Relaxed crystal structures

TiTaC (Cmmm), relaxed in PBE:
{"group": "Cmmm", "cell": {"a": 7.28, "b": 7.131, "c": 3.149}, "sites": [["Ta", "4g", 0.2942, 0, 0], ["Ti", "4j", 0, 0.2013, 0.5], ["C", "2a", 0, 0, 0], ["C", "2c", 0.5, 0, 0.5]]}

TiNbC (Cmmm), relaxed in r2SCAN:
{"group": "Cmmm", "cell": {"a": 7.3, "b": 7.116, "c": 3.156}, "sites": [["Nb", "4g", 0.2946, 0, 0], ["Ti", "4j", 0, 0.2013, 0.5], ["C", "2a", 0, 0, 0], ["C", "2c", 0.5, 0, 0.5]]}

HfTiN (Cmmm), relaxed in PBE:
{"group": "Cmmm", "cell": {"a": 7.565, "b": 7.025, "c": 3.156}, "sites": [["Hf", "4g", 0.2914, 0, 0], ["Ti", "4j", 0, 0.1985, 0.5], ["N", "2a", 0, 0, 0], ["N", "2c", 0.5, 0, 0.5]]}
